Relaxed crystal structures

GdHS2 (P21/m), relaxed in r2SCAN:
{"group": "P2_1/m", "cell": {"a": 5.419, "b": 4.239, "c": 7.277, "beta": 109.21}, "sites": [["Gd", "2e", 0.1697, 0.25, 0.3178], ["H", "2e", 0.506, 0.25, 0.9237], ["S", "2e", 0.7219, 0.25, 0.4265], ["S", "2e", 0.7597, 0.25, 0.9391]]}

LiGdS2 (R-3m), relaxed in r2SCAN:
{"group": "R-3m", "cell": {"a": 3.956, "c": 18.544}, "sites": [["Li", "3a", 0, 0, 0], ["Gd", "3b", 0, 0, 0.5], ["S", "6c", 0, 0, 0.2504]]}

RbAlS2 (C2/c), relaxed in HSE06:
{"group": "C2/c", "cell": {"a": 7.538, "b": 11.788, "c": 5.758, "beta": 113.77}, "sites": [["Rb", "4e", 0, 0.3567, 0.25], ["Al", "4e", 0, 0.9958, 0.25], ["S", "8f", 0.1818, 0.1013, 0.1028]]}

AlHS2 (Cc), relaxed in r2SCAN:
{"group": "Cc", "cell": {"a": 7.652, "b": 7.997, "c": 6.229, "beta": 125.47}, "sites": [["Al", "4a", 0.5, 0.114, 0], ["S", "4a", 0.8751, 0.1404, 0.2519], ["S", "4a", 0.9023, 0.3813, 0.7692], ["H", "4a", 0.8994, 0.1944, 0.0627]]}

BaBeS2 (I-42d), relaxed in r2SCAN:
{"group": "I-42d", "cell": {"a": 6.768, "c": 7.694}, "sites": [["Ba", "4a", 0, 0, 0], ["Be", "4b", 0, 0, 0.5], ["S", "8d", 0.3649, 0.25, 0.125]]}

BaBeS2 (C2/c), relaxed in r2SCAN:
{"group": "C2/c", "cell": {"a": 6.733, "b": 11.226, "c": 5.156, "beta": 111.7}, "sites": [["Ba", "4e", 0, 0.3578, 0.25], ["Be", "4e", 0, 0.9958, 0.25], ["S", "8f", 0.1934, 0.1044, 0.1061]]}

LiAlS2 (P3m1), relaxed in r2SCAN:
{"group": "P3m1", "cell": {"a": 3.526, "c": 6.398}, "sites": [["Al", "1a", 0, 0, 0], ["S", "1b", "1/3", "2/3", 0.1912], ["S", "1c", "2/3", "1/3", 0.7749], ["Li", "1b", "1/3", "2/3", 0.5629]]}

LiPS2 (Cc), relaxed in r2SCAN:
{"group": "Cc", "cell": {"a": 11.744, "b": 5.365, "c": 5.248, "beta": 112.19}, "sites": [["Li", "4a", 0.245, 0.7312, 0.221], ["P", "4a", 0.0325, 0.2102, 0.0577], ["S", "4a", -0.0102, 0.8199, 0.9267], ["S", "4a", 0.2216, 0.2346, 0.1966]]}

AlHS2 (Pna21), relaxed in r2SCAN:
{"group": "Pna2_1", "cell": {"a": 6.277, "b": 7.869, "c": 6.274}, "sites": [["Al", "4a", 0.0797, 0.1368, 0], ["S", "4a", 0.0766, 0.113, 0.375], ["S", "4a", 0.0859, 0.6309, 0.3976], ["H", "4a", 0.2794, 0.0517, 0.3898]]}

AlHS2 (Pmn21), relaxed in r2SCAN:
{"group": "Pmn2_1", "cell": {"a": 3.706, "b": 7.816, "c": 5.377}, "sites": [["Al", "2a", 0, 0.1267, 0], ["S", "2a", 0, 0.8861, 0.756], ["S", "2a", 0, 0.3574, 0.7725], ["H", "2a", 0, 0.4641, 0.9702]]}

AlHS2 (P21), relaxed in r2SCAN:
{"group": "P2_1", "cell": {"a": 8.305, "b": 5.262, "c": 3.682, "beta": 90.09}, "sites": [["Al", "2a", 0.123, 0, 0.7591], ["S", "2a", 0.8913, 0.7604, 0.7421], ["S", "2a", 0.3484, 0.7833, 0.7611], ["H", "2a", 0.4072, 0.9106, 0.0502]]}
